Relaxed crystal structures

ScMgIr2 (P4/mmm), relaxed in r2SCAN:
{"group": "P4/mmm", "cell": {"a": 3.166, "c": 6.235}, "sites": [["Sc", "1a", 0, 0, 0], ["Mg", "1b", 0, 0, 0.5], ["Ir", "2h", 0.5, 0.5, 0.2555]]}

YThIr2 (Amm2), relaxed in r2SCAN:
{"group": "Amm2", "cell": {"a": 4.209, "b": 3.896, "c": 10.85}, "sites": [["Y", "2a", 0, 0, 0], ["Th", "2b", 0.5, 0, 0.2819], ["Ir", "2a", 0, 0, 0.7285], ["Ir", "2b", 0.5, 0, 0.5492]]}

YThIr2 (Fm-3m), relaxed in r2SCAN:
{"group": "Fm-3m", "cell": {"a": 7.01}, "sites": [["Y", "4a", 0, 0, 0], ["Th", "4b", 0.5, 0.5, 0.5], ["Ir", "8c", 0.25, 0.25, 0.25]]}

WIr2Zn (P4/mmm), relaxed in r2SCAN:
{"group": "P4/mmm", "cell": {"a": 2.825, "c": 7.157}, "sites": [["W", "1a", 0, 0, 0], ["Ir", "2h", 0.5, 0.5, 0.2542], ["Zn", "1b", 0, 0, 0.5]]}

CaIr2Si (I41/amd), relaxed in r2SCAN:
{"group": "I4_1/amd", "origin": 2, "cell": {"a": 4.161, "c": 33.366}, "sites": [["Ca", "8e", 0, 0.25, 0.0492], ["Ir", "4a", 0, 0.75, 0.125], ["Ir", "4b", 0, 0.25, 0.375], ["Ir", "8e", 0, 0.25, 0.2318], ["Si", "8e", 0, 0.25, 0.1615]]}

LaIr2P (Cmcm), relaxed in r2SCAN:
{"group": "Cmcm", "cell": {"a": 4.084, "b": 17.987, "c": 4.011}, "sites": [["La", "4c", 0, 0.1006, 0.25], ["P", "4c", 0, 0.3239, 0.25], ["Ir", "4c", 0, 0.4526, 0.25], ["Ir", "4c", 0, 0.7508, 0.25]]}

WIr2Zn (Pmm2), relaxed in r2SCAN:
{"group": "Pmm2", "cell": {"a": 4.427, "b": 2.787, "c": 4.696}, "sites": [["W", "1b", 0, 0.5, 0.833], ["Zn", "1d", 0.5, 0.5, 0.1938], ["Ir", "1a", 0, 0, 0.3118], ["Ir", "1c", 0.5, 0, 0.6804]]}

WIr2Zn (Pmmm), relaxed in r2SCAN:
{"group": "Pmmm", "cell": {"a": 2.796, "b": 5.622, "c": 3.659}, "sites": [["W", "1a", 0, 0, 0], ["Zn", "1e", 0, 0.5, 0], ["Ir", "2p", 0.5, 0.2517, 0.5]]}
